Relaxed structures from a DFT study of these cases:
- HfCl4 adsorbed on a full inhibitor layer of 3-hexyne (bound by hexyne → C6H9* + ½ H2; 3.4 per nm²) on bare Co(0001)
- HfCl4 adsorbed on a full inhibitor layer of 3-hexyne (bound by hexyne → C6H9* + ½ H2; 3.4 per nm²), less one molecule per cell, on bare Co(0001)
- the reaction HfCl4 → HfCl3* + Cl* at a full inhibitor layer of 3-hexyne (bound by hexyne → C6H9* + ½ H2; 3.4 per nm²), less one molecule per cell, on bare Co(0001)

They can include metastable forms and reference structures, such as a clean host or a free molecule. Learned potentials proposed many of the starting structures, and made any amorphous part.

A slab (C24Co112H36, net moment 197.8 μB), relaxed in r2SCAN+rVV10 with the first 56 atoms held:
172
Lattice="13.0347 0 0 -6.5174 11.2884 0 0 0 25" pbc="T T F"
Co 3.724 0.537 6
Co 10.242 0.537 6
Co -0.466 1.344 6
Co 6.052 1.344 6
Co 1.862 2.15 6
Co 8.38 2.15 6
Co 4.19 2.957 6
Co 10.707 2.957 6
Co 0 3.763 6
Co 6.517 3.763 6
Co 2.328 4.569 6
Co 8.845 4.569 6
Co -1.862 5.375 6
Co 4.655 5.375 6
Co 0.465 6.182 6
Co 6.983 6.182 6
Co -3.724 6.988 6
Co 2.793 6.988 6
Co -1.397 7.794 6
Co 5.121 7.794 6
Co 0.931 8.601 6
Co 7.448 8.601 6
Co -3.259 9.407 6
Co 3.259 9.407 6
Co -0.931 10.213 6
Co 5.586 10.213 6
Co -5.121 11.02 6
Co 1.397 11.02 6
Co 5.121 0.269 8.001
Co 11.638 0.269 8.001
Co 0.931 1.075 8.001
Co 7.448 1.075 8.001
Co 3.259 1.881 8.001
Co 9.776 1.881 8.001
Co -0.931 2.688 8.001
Co 5.586 2.688 8.001
Co 1.397 3.494 8.001
Co 7.914 3.494 8.001
Co 3.724 4.3 8.001
Co 10.242 4.3 8.001
Co -0.465 5.107 8.001
Co 6.052 5.107 8.001
Co 1.862 5.913 8.001
Co 8.38 5.913 8.001
Co -2.328 6.719 8.001
Co 4.19 6.719 8.001
Co 0 7.526 8.001
Co 6.517 7.526 8.001
Co -4.19 8.332 8.001
Co 2.328 8.332 8.001
Co -1.862 9.138 8.001
Co 4.655 9.138 8.001
Co 0.466 9.945 8.001
Co 6.983 9.945 8.001
Co -3.724 10.751 8.001
Co 2.793 10.751 8.001
Co 3.728 0.551 10.047
Co -0.452 1.343 10.047
Co 6.058 1.355 10.037
Co -1.841 5.38 10.046
Co -3.724 6.988 10.025
Co -1.383 7.812 10.033
Co -3.259 9.416 10.032
Co -0.929 10.226 10.039
Co -5.117 11.028 10.047
Co 1.413 11.027 10.041
Co 10.239 0.546 10.095
Co 1.868 2.157 10.071
Co 8.401 2.166 10.078
Co 10.699 2.94 10.055
Co 4.183 2.97 10.078
Co 0.003 3.794 10.058
Co 6.529 3.775 10.075
Co 2.34 4.572 10.079
Co 8.841 4.576 10.063
Co 4.656 5.351 10.076
Co 0.464 6.195 10.088
Co 6.975 6.188 10.104
Co 2.792 6.999 10.055
Co 5.137 7.797 10.078
Co 0.942 8.612 10.072
Co 7.436 8.585 10.057
Co 3.264 9.41 10.096
Co 5.576 10.211 10.064
Co 7.45 1.101 11.947
Co -0.931 2.686 11.925
Co 10.274 4.301 11.925
Co 4.201 6.721 11.935
Co -2.331 6.755 11.918
Co -4.17 8.349 11.935
Co 7.013 9.937 11.936
Co 5.137 0.266 11.968
Co 11.712 0.263 12.021
Co 0.947 1.065 12.028
Co 3.318 1.823 12.038
Co 5.605 2.655 11.951
Co 1.341 3.487 12.021
Co 1.876 5.899 12.014
Co 8.464 5.934 12.029
Co -0.049 7.623 12.047
Co -1.867 9.162 11.954
Co 0.451 9.989 11.959
Co -3.711 10.741 11.954
Co 9.771 1.914 12.107
Co 7.901 3.558 12.072
Co 3.718 4.286 12.121
Co -0.503 5.121 12.088
Co 6.013 5.08 12.081
Co 6.51 7.557 12.112
Co 2.287 8.281 12.063
Co 4.629 9.186 12.078
Co 2.716 10.713 12.072
C 10.233 0.51 13.429
C 1.916 2.089 13.505
C 2.69 3.23 13.484
C 0.422 6.218 13.46
C 7.057 6.196 13.475
C 1.364 7.221 13.517
C 4.216 10.509 13.543
C 7.535 4.901 13.555
C -0.506 5.387 14.132
C 6.684 7.387 14.149
C 9.954 1.693 14.154
C 3.482 4.161 14.194
H -1.044 2.364 14.333
H -1.92 6.983 14.447
H 2.966 5.058 14.535
H -4.335 8.089 14.475
H 0.587 0.804 14.612
H 8.969 1.746 14.614
H 5.104 2.828 14.646
H -0.103 4.483 14.582
H 5.699 7.36 14.614
H 2.251 8.791 14.635
H -2.611 5.381 14.672
H 7.473 9.333 14.705
C 1.513 1.365 14.784
H 8.915 3.857 14.773
C -1.71 5.977 14.828
C 1.902 7.776 14.82
C 11.062 2.371 14.913
C 7.904 4.247 14.88
C 7.687 8.271 14.854
H 4.462 8.859 14.887
C 4.499 9.947 14.931
H 2.282 0.603 14.962
H 7.275 3.364 15.023
C 4.627 3.723 15.058
H 5.374 4.51 15.136
H 2.794 7.198 15.096
H 10.83 3.407 15.154
H 5.537 10.195 15.179
H -0.008 8.312 15.681
H 2.532 10.452 15.73
H 11.273 1.859 15.862
H 0.623 3.038 15.855
H -1.546 6.056 15.911
H 7.688 8.081 15.935
C 1.365 2.254 16.013
H 8.57 5.956 16.033
C 0.902 7.78 15.968
C 3.577 10.442 16.046
H 4.288 3.487 16.076
C 7.851 5.14 16.113
H 2.307 2.737 16.268
H 6.865 5.582 16.265
H 0.628 6.763 16.252
H 10.344 0.164 16.363
H 1.329 8.276 16.841
H 1.044 1.659 16.871
H 3.662 9.789 16.918
H 8.102 4.556 17.001

A slab (C24Co112H36, net moment 197.8 μB), relaxed in r2SCAN+rVV10 with the first 56 atoms held:
172
Lattice="13.0347 0 0 -6.5174 11.2884 0 0 0 25" pbc="T T F"
Co 3.724 0.537 6
Co 10.242 0.537 6
Co -0.466 1.344 6
Co 6.052 1.344 6
Co 1.862 2.15 6
Co 8.38 2.15 6
Co 4.19 2.957 6
Co 10.707 2.957 6
Co 0 3.763 6
Co 6.517 3.763 6
Co 2.328 4.569 6
Co 8.845 4.569 6
Co -1.862 5.375 6
Co 4.655 5.375 6
Co 0.465 6.182 6
Co 6.983 6.182 6
Co -3.724 6.988 6
Co 2.793 6.988 6
Co -1.397 7.794 6
Co 5.121 7.794 6
Co 0.931 8.601 6
Co 7.448 8.601 6
Co -3.259 9.407 6
Co 3.259 9.407 6
Co -0.931 10.213 6
Co 5.586 10.213 6
Co -5.121 11.02 6
Co 1.397 11.02 6
Co 5.121 0.269 8.001
Co 11.638 0.269 8.001
Co 0.931 1.075 8.001
Co 7.448 1.075 8.001
Co 3.259 1.881 8.001
Co 9.776 1.881 8.001
Co -0.931 2.688 8.001
Co 5.586 2.688 8.001
Co 1.397 3.494 8.001
Co 7.914 3.494 8.001
Co 3.724 4.3 8.001
Co 10.242 4.3 8.001
Co -0.465 5.107 8.001
Co 6.052 5.107 8.001
Co 1.862 5.913 8.001
Co 8.38 5.913 8.001
Co -2.328 6.719 8.001
Co 4.19 6.719 8.001
Co 0 7.526 8.001
Co 6.517 7.526 8.001
Co -4.19 8.332 8.001
Co 2.328 8.332 8.001
Co -1.862 9.138 8.001
Co 4.655 9.138 8.001
Co 0.466 9.945 8.001
Co 6.983 9.945 8.001
Co -3.724 10.751 8.001
Co 2.793 10.751 8.001
Co 3.728 0.548 10.044
Co -0.454 1.342 10.049
Co 6.057 1.354 10.035
Co -3.726 6.985 10.028
Co -1.388 7.808 10.024
Co -3.262 9.415 10.033
Co -0.93 10.223 10.034
Co -5.117 11.028 10.048
Co 1.411 11.027 10.04
Co 10.239 0.546 10.095
Co 1.867 2.157 10.067
Co 8.4 2.166 10.079
Co 10.697 2.94 10.058
Co 4.183 2.97 10.075
Co 0 3.791 10.058
Co 6.528 3.775 10.077
Co 2.339 4.578 10.085
Co 8.842 4.576 10.067
Co -1.838 5.377 10.052
Co 4.655 5.352 10.076
Co 0.47 6.185 10.094
Co 6.975 6.187 10.107
Co 2.794 7.004 10.06
Co 5.138 7.797 10.076
Co 0.943 8.61 10.067
Co 7.436 8.585 10.057
Co 3.263 9.412 10.092
Co 5.576 10.213 10.063
Co 7.448 1.099 11.946
Co -0.931 2.685 11.927
Co 10.276 4.301 11.933
Co -2.334 6.749 11.922
Co 4.202 6.726 11.937
Co -4.171 8.347 11.936
Co -1.87 9.157 11.948
Co 7.009 9.937 11.936
Co 5.137 0.261 11.961
Co 11.71 0.262 12.028
Co 0.945 1.064 12.027
Co 3.322 1.819 12.029
Co 5.605 2.653 11.952
Co 1.342 3.494 12.013
Co 1.893 5.913 12.04
Co 8.466 5.931 12.038
Co -0.057 7.613 12.013
Co 0.448 9.985 11.955
Co -3.714 10.741 11.956
Co 9.768 1.909 12.107
Co 7.9 3.557 12.077
Co 3.724 4.282 12.113
Co -0.502 5.123 12.11
Co 6.011 5.08 12.085
Co 6.514 7.559 12.109
Co 2.281 8.292 12.078
Co 4.625 9.184 12.065
Co 2.717 10.717 12.067
C 10.237 0.505 13.445
C 1.902 2.088 13.482
C 2.698 3.219 13.456
C 0.493 6.197 13.45
C 7.044 6.199 13.478
C 1.284 7.332 13.524
C 4.196 10.497 13.539
C 7.523 4.905 13.56
C 6.688 7.398 14.148
C 9.929 1.691 14.154
C 3.454 4.156 14.188
C -0.435 5.405 14.169
H -1.059 2.296 14.404
H 2.92 5.052 14.49
H -1.758 7.064 14.534
H -4.318 8.062 14.476
H 8.939 1.732 14.602
H -0.06 4.472 14.588
H 5.7 7.398 14.605
H 0.597 0.827 14.657
H 5.106 2.881 14.718
H 2.067 8.939 14.702
H 7.515 9.33 14.699
H -3.652 11.053 14.669
C 1.495 1.439 14.798
H 8.897 3.866 14.786
H 4.233 8.795 14.83
C 11.008 2.434 14.896
H 10.815 3.504 14.942
C 7.886 4.253 14.887
C 1.527 8.007 14.863
C 7.706 8.264 14.851
C 4.462 9.86 14.897
H 7.254 3.372 15.03
H -2.461 5.508 14.959
C -1.531 6.08 14.958
C 4.572 3.755 15.104
H 5.539 9.916 15.081
H 5.285 4.57 15.22
H 0.541 8.296 15.251
C 2.608 0.566 15.37
H 3.515 1.145 15.547
H 1.231 2.233 15.509
H 3.256 6.883 15.54
H 11.106 2.079 15.931
C 2.252 7.144 15.887
H 7.701 8.08 15.934
H 2.647 10.572 15.875
H 8.55 5.963 16.041
H -1.228 6.221 16.004
H 4.185 3.506 16.101
C 7.83 5.148 16.119
H 1.709 6.214 16.073
C 3.714 10.468 16.08
H 2.293 0.111 16.312
H 10.616 0.165 16.333
H 6.844 5.59 16.268
H 2.351 7.676 16.835
H 8.077 4.564 17.009
H 3.832 9.829 16.959

A slab (C24Cl4Co112H36Hf, net moment 197.9 μB), relaxed in r2SCAN+rVV10 with the first 56 atoms held:
177
Lattice="13.0347 0 0 -6.5174 11.2884 0 0 0 27.5" pbc="T T F"
Co 3.724 0.537 6
Co 10.242 0.537 6
Co -0.466 1.344 6
Co 6.052 1.344 6
Co 1.862 2.15 6
Co 8.38 2.15 6
Co 4.19 2.957 6
Co 10.707 2.957 6
Co 0 3.763 6
Co 6.517 3.763 6
Co 2.328 4.569 6
Co 8.845 4.569 6
Co -1.862 5.375 6
Co 4.655 5.375 6
Co 0.465 6.182 6
Co 6.983 6.182 6
Co -3.724 6.988 6
Co 2.793 6.988 6
Co -1.397 7.794 6
Co 5.121 7.794 6
Co 0.931 8.601 6
Co 7.448 8.601 6
Co -3.259 9.407 6
Co 3.259 9.407 6
Co -0.931 10.213 6
Co 5.586 10.213 6
Co -5.121 11.02 6
Co 1.397 11.02 6
Co 5.121 0.269 8.001
Co 11.638 0.269 8.001
Co 0.931 1.075 8.001
Co 7.448 1.075 8.001
Co 3.259 1.881 8.001
Co 9.776 1.881 8.001
Co -0.931 2.688 8.001
Co 5.586 2.688 8.001
Co 1.397 3.494 8.001
Co 7.914 3.494 8.001
Co 3.724 4.3 8.001
Co 10.242 4.3 8.001
Co -0.465 5.107 8.001
Co 6.052 5.107 8.001
Co 1.862 5.913 8.001
Co 8.38 5.913 8.001
Co -2.328 6.719 8.001
Co 4.19 6.719 8.001
Co 0 7.526 8.001
Co 6.517 7.526 8.001
Co -4.19 8.332 8.001
Co 2.328 8.332 8.001
Co -1.862 9.138 8.001
Co 4.655 9.138 8.001
Co 0.466 9.945 8.001
Co 6.983 9.945 8.001
Co -3.724 10.751 8.001
Co 2.793 10.751 8.001
Co 3.706 0.548 10.044
Co -0.447 1.344 10.034
Co 6.074 1.356 10.023
Co 10.694 2.941 10.046
Co 0.002 3.791 10.035
Co -1.85 5.377 10.033
Co -3.746 6.995 10.04
Co -1.398 7.815 10.038
Co -0.943 10.214 10.043
Co 1.416 11.027 10.041
Co 10.244 0.541 10.076
Co 1.88 2.158 10.067
Co 8.402 2.152 10.08
Co 4.184 2.959 10.095
Co 6.53 3.761 10.056
Co 2.347 4.582 10.057
Co 8.835 4.582 10.058
Co 4.653 5.346 10.057
Co 0.463 6.196 10.065
Co 6.97 6.189 10.118
Co 2.794 7.005 10.051
Co 5.145 7.794 10.091
Co 0.948 8.613 10.053
Co 7.432 8.581 10.111
Co -3.253 9.414 10.087
Co 3.273 9.406 10.084
Co 5.594 10.202 10.068
Co -5.118 11.024 10.084
Co 5.141 0.297 11.944
Co -0.94 2.707 11.905
Co 10.254 4.304 11.918
Co -2.357 6.732 11.904
Co 4.191 6.707 11.922
Co 0.472 9.986 11.942
Co 11.714 0.275 11.982
Co 0.934 1.122 12.014
Co 7.445 1.085 11.97
Co 5.595 2.633 11.969
Co 1.341 3.514 11.971
Co 7.911 3.534 12.033
Co 5.992 5.026 12.035
Co -0.496 5.113 12.043
Co 1.87 5.913 11.998
Co -0.037 7.594 11.993
Co -4.179 8.338 12.017
Co -1.814 9.143 12.035
Co 7.024 9.952 12.027
Co 2.738 10.703 12.046
Co -3.679 10.767 12.019
Co 3.316 1.843 12.128
Co 9.779 1.906 12.095
Co 3.7 4.294 12.107
Co 8.419 5.922 12.065
Co 2.283 8.28 12.068
Co 4.642 9.178 12.073
Co 6.472 7.505 12.185
C 10.256 0.496 13.412
C 0.376 6.248 13.441
C 1.796 2.247 13.516
C 2.671 3.306 13.503
C 7.493 4.815 13.539
C 6.833 6.023 13.521
C 1.343 7.222 13.53
C 4.256 10.508 13.524
Cl -4.557 9.785 13.877
C 9.955 1.66 14.146
C -0.461 5.3 14.077
C 3.401 4.309 14.179
H -2.235 6.521 14.304
C 6.297 7.074 14.288
Hf -1.369 11.138 14.347
H -1.259 2.81 14.434
H 2.833 5.2 14.44
H 5.218 7.001 14.438
H 0.203 1.225 14.512
H 8.951 1.686 14.544
H 0.068 4.459 14.515
H 8.852 3.63 14.6
H -2.465 4.829 14.698
C 1.19 1.625 14.758
H 7.217 3.12 14.817
H 5.117 3.154 14.765
C 7.852 4.01 14.78
C -1.756 5.652 14.759
H 2.94 7.791 14.822
Cl -1.514 8.851 14.821
H 4.804 8.904 14.828
C 1.846 7.769 14.854
H 1.532 8.815 14.91
C 4.687 9.983 14.885
H 1.796 0.753 14.994
C 10.993 2.318 15.015
H 5.701 10.376 15.034
C 4.539 4.014 15.105
H 5.205 4.872 15.176
Cl 7.241 0.252 15.316
H 8.111 7.562 15.351
C 7.034 7.684 15.45
H 6.827 8.743 15.577
H 11.486 1.582 15.658
H 10.544 3.062 15.672
H -1.601 5.88 15.823
H 0.379 3.295 15.931
C 1.124 2.503 16.003
Cl 3.948 0.809 16.13
H 4.174 3.784 16.114
C 7.855 4.691 16.141
H 1.658 5.976 16.086
C 1.378 7.032 16.104
H 2.855 9.846 16.053
C 3.83 10.323 16.099
H 10.176 0.103 16.208
H 2.09 2.961 16.208
H 8.543 5.536 16.165
H 0.296 7.094 16.212
H 6.869 5.041 16.441
H 6.714 7.187 16.371
H 0.862 1.885 16.866
H 8.187 3.966 16.887
H 1.831 7.486 16.988
H 4.337 9.969 17

A slab (C24Cl4Co112H36Hf, net moment 197.9 μB), relaxed in r2SCAN+rVV10 with the first 56 atoms held:
177
Lattice="13.0347 0 0 -6.5174 11.2884 0 0 0 27.5" pbc="T T F"
Co 3.724 0.537 6
Co 10.242 0.537 6
Co -0.466 1.344 6
Co 6.052 1.344 6
Co 1.862 2.15 6
Co 8.38 2.15 6
Co 4.19 2.957 6
Co 10.707 2.957 6
Co 0 3.763 6
Co 6.517 3.763 6
Co 2.328 4.569 6
Co 8.845 4.569 6
Co -1.862 5.375 6
Co 4.655 5.375 6
Co 0.465 6.182 6
Co 6.983 6.182 6
Co -3.724 6.988 6
Co 2.793 6.988 6
Co -1.397 7.794 6
Co 5.121 7.794 6
Co 0.931 8.601 6
Co 7.448 8.601 6
Co -3.259 9.407 6
Co 3.259 9.407 6
Co -0.931 10.213 6
Co 5.586 10.213 6
Co -5.121 11.02 6
Co 1.397 11.02 6
Co 5.121 0.269 8.001
Co 11.638 0.269 8.001
Co 0.931 1.075 8.001
Co 7.448 1.075 8.001
Co 3.259 1.881 8.001
Co 9.776 1.881 8.001
Co -0.931 2.688 8.001
Co 5.586 2.688 8.001
Co 1.397 3.494 8.001
Co 7.914 3.494 8.001
Co 3.724 4.3 8.001
Co 10.242 4.3 8.001
Co -0.465 5.107 8.001
Co 6.052 5.107 8.001
Co 1.862 5.913 8.001
Co 8.38 5.913 8.001
Co -2.328 6.719 8.001
Co 4.19 6.719 8.001
Co 0 7.526 8.001
Co 6.517 7.526 8.001
Co -4.19 8.332 8.001
Co 2.328 8.332 8.001
Co -1.862 9.138 8.001
Co 4.655 9.138 8.001
Co 0.466 9.945 8.001
Co 6.983 9.945 8.001
Co -3.724 10.751 8.001
Co 2.793 10.751 8.001
Co 3.707 0.549 10.045
Co -0.447 1.344 10.033
Co 6.073 1.356 10.024
Co 10.693 2.94 10.046
Co 0.001 3.792 10.035
Co -1.85 5.378 10.034
Co -3.745 6.994 10.041
Co 2.793 7.004 10.05
Co -1.399 7.815 10.038
Co -0.943 10.215 10.042
Co 1.416 11.027 10.042
Co 10.243 0.54 10.075
Co 1.88 2.158 10.066
Co 8.402 2.152 10.081
Co 4.184 2.96 10.096
Co 6.53 3.762 10.056
Co 2.346 4.581 10.058
Co 8.835 4.582 10.057
Co 4.653 5.346 10.058
Co 0.462 6.196 10.065
Co 6.97 6.189 10.116
Co 5.144 7.794 10.091
Co 0.948 8.613 10.053
Co 7.432 8.58 10.109
Co -3.256 9.415 10.084
Co 3.273 9.406 10.085
Co 5.593 10.201 10.067
Co -5.118 11.024 10.083
Co 5.143 0.296 11.95
Co -0.941 2.707 11.904
Co 10.255 4.303 11.917
Co -2.356 6.73 11.907
Co 4.191 6.708 11.922
Co 0.472 9.985 11.944
Co 11.715 0.275 11.979
Co 0.934 1.12 12.013
Co 7.445 1.084 11.971
Co 5.596 2.634 11.971
Co 1.34 3.513 11.971
Co 7.911 3.532 12.032
Co 5.991 5.026 12.035
Co -0.495 5.114 12.046
Co 1.87 5.914 11.996
Co -0.038 7.596 11.993
Co -4.178 8.336 12.016
Co -1.815 9.145 12.027
Co 7.024 9.951 12.025
Co -3.678 10.765 12.019
Co 3.318 1.843 12.128
Co 9.779 1.905 12.093
Co 3.697 4.296 12.111
Co 8.418 5.919 12.064
Co 2.284 8.281 12.065
Co 4.642 9.177 12.073
Co 2.738 10.703 12.051
Co 6.474 7.504 12.181
C 10.262 0.496 13.413
C 0.375 6.255 13.442
C 1.797 2.243 13.515
C 2.67 3.304 13.506
C 7.487 4.813 13.539
C 6.828 6.021 13.522
C 1.344 7.227 13.528
C 4.264 10.509 13.525
Cl -4.564 9.777 13.869
C 9.961 1.663 14.142
C -0.466 5.314 14.081
C 3.379 4.321 14.18
H -2.245 6.532 14.284
C 6.303 7.076 14.288
H -1.26 2.827 14.425
H 2.791 5.201 14.436
H 5.222 7.018 14.434
Hf -1.324 11.148 14.357
H 0.203 1.217 14.506
H 8.957 1.689 14.542
H 0.059 4.473 14.525
H 8.846 3.634 14.608
H -2.467 4.848 14.717
C 1.19 1.617 14.754
H 7.215 3.105 14.797
H 5.124 3.217 14.78
C 7.84 4.002 14.777
C -1.76 5.675 14.758
H 2.953 7.762 14.819
Cl -1.516 8.868 14.845
H 4.824 8.908 14.828
C 1.858 7.77 14.85
H 1.574 8.825 14.9
C 4.704 9.987 14.883
H 1.795 0.744 14.988
C 10.999 2.325 15.008
H 5.718 10.383 15.025
C 4.518 4.058 15.115
H 5.156 4.935 15.191
Cl 7.271 0.256 15.357
H 8.119 7.544 15.351
C 7.043 7.676 15.452
H 11.499 1.592 15.648
H 6.845 8.735 15.584
H 10.545 3.064 15.669
H -1.605 5.93 15.816
H 0.391 3.298 15.917
C 1.12 2.493 16
Cl 3.97 0.843 16.107
H 4.151 3.818 16.121
C 7.815 4.669 16.145
H 1.624 5.988 16.088
C 1.373 7.051 16.104
H 2.879 9.847 16.06
C 3.854 10.325 16.102
H 10.2 0.105 16.214
H 2.091 2.934 16.218
H 8.512 5.506 16.195
H 0.294 7.144 16.215
H 6.826 5.026 16.425
H 6.721 7.176 16.371
H 0.835 1.88 16.858
H 8.119 3.932 16.892
H 1.841 7.495 16.986
H 4.365 9.97 17.001
